Relaxed surfaces of PbBi4Ta2O11Te (Ima2)

Miller indices refer to the conventional cell with roughly a = 38.0 Å, b = 5.6 Å, c = 5.6 Å. A slab's termination, or an adsorbate's site, needn't be the most stable one. Unless it was free, the lattice is the bulk crystal's, which may come from another functional.

A (100) slab (16 Bi, 44 O, 4 Pb, 8 Ta and 4 Te atoms), relaxed in r2SCAN:
76
Lattice="7.9247 0 0 0.0452 7.9245 0 0 0 33.9244" pbc="T T F"
Te 2.169 6.267 7.502
Te 6.119 6.298 7.518
Bi 0.232 7.71 9.191
Bi 4.144 7.76 9.196
Bi 4.126 4.087 9.503
Bi 0.159 4.16 9.491
O 6.109 3.946 10.5
O 0.178 2.193 10.63
O 2.12 4.037 10.559
O 0.109 6.043 10.621
O 4.121 6.006 10.594
O 6.015 0.158 10.702
O 4.082 2.267 10.727
O 2.181 0.122 10.78
Bi 2.14 2.174 11.788
Bi 6.211 2.154 11.788
Bi 6.286 6.437 12.042
Bi 2.494 6.27 12.052
O 0.041 3.8 12.942
O 3.773 4.242 12.975
O 4.113 7.475 13.002
O 7.631 7.894 12.982
Ta 7.922 3.954 14.748
O 1.96 7.74 14.748
O 3.804 1.928 14.777
Ta 3.948 3.987 14.774
Ta 3.97 0.016 14.89
O 5.888 3.788 14.917
O 7.75 5.876 14.882
Ta 0.062 7.922 14.874
O 7.913 1.92 15.101
O 1.924 3.945 15.136
O 5.91 7.922 15.127
O 3.973 5.87 15.238
O 3.677 0.032 16.889
Pb 6.032 2.089 16.943
Pb 6.08 6.016 16.928
O 0.048 7.664 16.894
Pb 2.095 2.054 16.996
O 3.988 3.702 17.031
O 7.662 3.994 17.036
Pb 2.093 6.051 16.982
O 7.913 1.907 18.687
O 1.925 3.96 18.797
O 3.973 5.882 18.823
O 5.909 7.907 18.789
O 3.765 1.914 19.042
Ta 0.03 3.978 19.034
O 1.948 7.75 19.007
Ta 4.001 3.96 19.051
O 7.789 5.89 19.147
Ta 7.888 0.025 19.151
O 5.9 3.778 19.176
Ta 3.983 7.916 19.176
O 7.713 0.28 20.949
O 0.128 3.513 20.922
O 3.647 3.931 20.942
O 4.026 7.762 20.983
Bi 6.434 2.308 21.872
Bi 2.301 2.475 21.882
Bi 2.272 6.116 22.137
Bi 6.125 6.136 22.137
O 6.166 4.084 23.144
O 2.075 4.121 23.222
O 0.142 6.229 23.197
O 0.136 2.044 23.331
O 4.049 2.081 23.303
O 4.163 6.156 23.295
O 6.06 0.074 23.365
O 2.169 7.908 23.424
Bi 0.141 0.125 24.421
Bi 4.099 0.197 24.433
Bi 4.172 3.748 24.733
Bi 0.16 3.797 24.728
Te 2.134 2.336 26.406
Te 6.109 2.304 26.423
